Relaxed crystal structures

Co6Pt2Si (Cmcm), relaxed in r2SCAN:
{"group": "Cmcm", "cell": {"a": 7.673, "b": 4.556, "c": 12.327}, "sites": [["Si", "4c", 0, 0.3209, 0.25], ["Co", "8g", 0.3107, 0.376, 0.25], ["Pt", "8f", 0, 0.6587, 0.096], ["Co", "16h", 0.3354, 0.6606, 0.08]]}
